Relaxed structures: P-3m1 NiTe2(0001) on P63mc ZnO(0001)A

3 cells of NiTe2(0001) on 4 of ZnO(0001)A, with [01-10] along [11-20]; the film is strained by −3.0% and −3.0% in the plane and +5.0% along its normal. The learned potential PET-MAD placed the film on the substrate, for up to three pairs of terminations. DFT then relaxed up to 6 Å on each side of the interface, with the rest of the substrate held and the rest of the film rigid, and the same atoms of each slab alone.

The interface (9 Ni, 36 O, 18 Te and 36 Zn atoms), relaxed in r2SCAN+rVV10:
99
Lattice="6.4641 0 0 -3.232 5.5981 0 0 0 51.2" pbc="T T F"
O 1.612 0.902 6.51
O -0.032 3.749 6.516
O 3.259 3.75 6.514
Zn -1.618 4.667 7.019
Zn 0.236 2.005 7.092
Zn 2.99 2.005 7.088
Zn 1.613 4.393 7.082
O -0.012 1.861 9.032
O 3.242 1.861 9.028
O 1.615 4.678 9.025
O -1.617 4.666 9.068
Zn 1.615 0.912 9.667
Zn 4.846 0.931 9.671
Zn -0.019 3.743 9.666
Zn 3.249 3.742 9.666
O 1.616 0.933 11.637
O 4.848 0.933 11.637
O 0 3.732 11.637
O 3.232 3.732 11.637
Zn 0 1.866 12.263
Zn 3.232 1.866 12.263
Zn -1.616 4.665 12.263
Zn 1.616 4.665 12.263
O 0 1.866 14.238
O 3.232 1.866 14.238
O -1.616 4.665 14.238
O 1.616 4.665 14.238
Zn 1.616 0.933 14.864
Zn 4.848 0.933 14.864
Zn 0 3.732 14.864
Zn 3.232 3.732 14.864
O 1.616 0.933 16.839
O 4.848 0.933 16.839
O 0 3.732 16.839
O 3.232 3.732 16.839
Zn 0 1.866 17.464
Zn 3.232 1.866 17.464
Zn -1.616 4.665 17.464
Zn 1.616 4.665 17.464
O 0 1.866 19.44
O 3.232 1.866 19.44
O -1.616 4.665 19.44
O 1.616 4.665 19.44
Zn 1.616 0.933 20.065
Zn 4.848 0.933 20.065
Zn 0 3.732 20.065
Zn 3.232 3.732 20.065
O 1.616 0.933 22.041
O 4.848 0.933 22.041
O 0 3.732 22.041
O 3.232 3.732 22.041
Zn 0 1.866 22.666
Zn 3.232 1.866 22.666
Zn -1.616 4.665 22.666
Zn 1.616 4.665 22.666
O -1.622 4.639 24.613
O 1.609 4.698 24.648
O -0.015 1.863 24.655
O 3.237 1.865 24.655
Zn 1.611 0.904 25.199
Zn 0.001 3.744 25.244
Zn 3.219 3.745 25.244
Zn 4.843 0.943 25.343
O 1.608 0.809 27.156
O -0.016 3.765 27.211
O 3.219 3.771 27.212
O 4.837 0.979 27.369
Zn 0.087 1.887 27.816
Zn 3.123 1.892 27.812
Zn -1.629 4.611 27.899
Zn 1.6 4.615 27.98
O 1.599 2.625 29.064
Te -1.633 4.21 30.643
Te 4.852 0.394 30.653
Te 1.619 2.342 31.02
Ni 2.728 0.398 32.122
Ni -0.581 2.32 32.118
Ni 2.711 4.225 32.157
Te 0.553 0.464 33.52
Te 3.77 2.309 33.523
Te 0.534 4.17 33.547
Te 4.843 0.426 36.234
Te 1.611 2.292 36.234
Te -1.621 4.158 36.234
Ni 2.688 0.427 37.608
Ni -0.544 2.293 37.608
Ni 2.688 4.159 37.608
Te 0.533 0.427 38.98
Te 3.765 2.293 38.98
Te 0.533 4.159 38.98
Te 4.839 0.421 41.808
Te 1.606 2.287 41.808
Te -1.626 4.153 41.808
Ni 2.685 0.421 43.161
Ni -0.547 2.287 43.161
Ni 2.685 4.153 43.161
Te 0.531 0.422 44.562
Te 3.763 2.288 44.562
Te 0.531 4.154 44.562

The strained slab of P-3m1 NiTe2(0001) alone (9 Ni and 18 Te atoms), relaxed in r2SCAN+rVV10:
27
Lattice="6.4641 0 0 -3.232 5.5981 0 0 0 28" pbc="T T F"
Te 4.83 0.453 7.104
Te 1.598 2.319 7.104
Te -1.634 4.185 7.104
Ni 2.678 0.457 8.488
Ni -0.554 2.323 8.488
Ni 2.678 4.189 8.488
Te 0.525 0.461 9.834
Te 3.758 2.327 9.834
Te 0.525 4.193 9.834
Te 4.827 0.446 12.627
Te 1.595 2.312 12.627
Te -1.637 4.178 12.627
Ni 2.672 0.447 14
Ni -0.56 2.313 14
Ni 2.672 4.179 14
Te 0.517 0.446 15.372
Te 3.75 2.312 15.372
Te 0.517 4.178 15.372
Te 4.823 0.441 18.2
Te 1.591 2.307 18.2
Te -1.641 4.173 18.2
Ni 2.67 0.441 19.553
Ni -0.563 2.306 19.553
Ni 2.669 4.172 19.553
Te 0.515 0.441 20.955
Te 3.747 2.308 20.955
Te 0.515 4.174 20.955

The interface (9 Ni, 36 O, 18 Te and 36 Zn atoms), relaxed in r2SCAN+rVV10:
99
Lattice="6.4641 0 0 -3.232 5.5981 0 0 0 51.84" pbc="T T F"
Zn -1.614 2.807 6.584
O 4.848 1.047 7.412
O -0.098 3.687 7.418
O 3.324 3.684 7.417
O 1.618 0.937 7.497
Zn 1.617 4.67 7.818
Zn 0.111 1.802 8.187
Zn 3.121 1.805 8.189
Zn -1.62 4.796 8.196
O 1.618 4.664 9.891
O -0.006 1.868 10.132
O 3.228 1.867 10.138
O -1.617 4.662 10.138
Zn 1.614 0.933 10.727
Zn 4.846 0.889 10.683
Zn 0.039 3.752 10.685
Zn 3.193 3.751 10.687
O 1.616 0.933 12.669
O 4.848 0.933 12.669
O 0 3.732 12.669
O 3.232 3.732 12.669
Zn 0 1.866 13.295
Zn 3.232 1.866 13.295
Zn -1.616 4.665 13.295
Zn 1.616 4.665 13.295
O 0 1.866 15.27
O 3.232 1.866 15.27
O -1.616 4.665 15.27
O 1.616 4.665 15.27
Zn 1.616 0.933 15.896
Zn 4.848 0.933 15.896
Zn 0 3.732 15.896
Zn 3.232 3.732 15.896
O 1.616 0.933 17.871
O 4.848 0.933 17.871
O 0 3.732 17.871
O 3.232 3.732 17.871
Zn 0 1.866 18.497
Zn 3.232 1.866 18.497
Zn -1.616 4.665 18.497
Zn 1.616 4.665 18.497
O 0 1.866 20.472
O 3.232 1.866 20.472
O -1.616 4.665 20.472
O 1.616 4.665 20.472
Zn 1.616 0.933 21.098
Zn 4.848 0.933 21.098
Zn 0 3.732 21.098
Zn 3.232 3.732 21.098
O 1.616 0.933 23.073
O 4.848 0.933 23.073
O 0 3.732 23.073
O 3.232 3.732 23.073
Zn 0 1.866 23.698
Zn 3.232 1.866 23.698
Zn -1.616 4.665 23.698
Zn 1.616 4.665 23.698
O 1.619 4.667 25.641
O 3.267 1.831 25.673
O 0.02 1.914 25.673
O -1.661 4.658 25.673
Zn 1.62 0.935 26.216
Zn 4.908 0.893 26.337
Zn 3.171 3.706 26.339
Zn 0.009 3.803 26.337
O 1.622 0.936 28.257
O 5.029 0.963 28.275
O 3.171 3.573 28.277
O -0.104 3.874 28.276
Zn 3.352 1.722 28.608
Zn 0.078 2.044 28.608
Zn -1.797 4.643 28.612
Te 3.775 0.96 31.382
Te 0.586 2.78 31.381
Te -2.63 4.708 31.381
Ni -1.574 2.821 32.738
Ni 1.657 4.687 32.719
Ni 1.658 0.954 32.789
Te -0.504 0.959 34.096
Te 2.742 2.834 34.091
Te -0.488 4.683 34.095
Te 3.794 0.917 36.869
Te 0.562 2.783 36.869
Te -2.67 4.649 36.869
Ni 1.639 0.918 38.242
Ni -1.593 2.784 38.242
Ni 1.639 4.65 38.242
Te -0.515 0.917 39.614
Te 2.717 2.783 39.614
Te -0.515 4.649 39.614
Te 3.79 0.912 42.443
Te 0.558 2.778 42.443
Te -2.674 4.644 42.443
Ni 1.637 0.911 43.796
Ni -1.595 2.777 43.796
Ni 1.637 4.643 43.796
Te -0.518 0.912 45.197
Te 2.714 2.778 45.197
Te -0.518 4.644 45.197
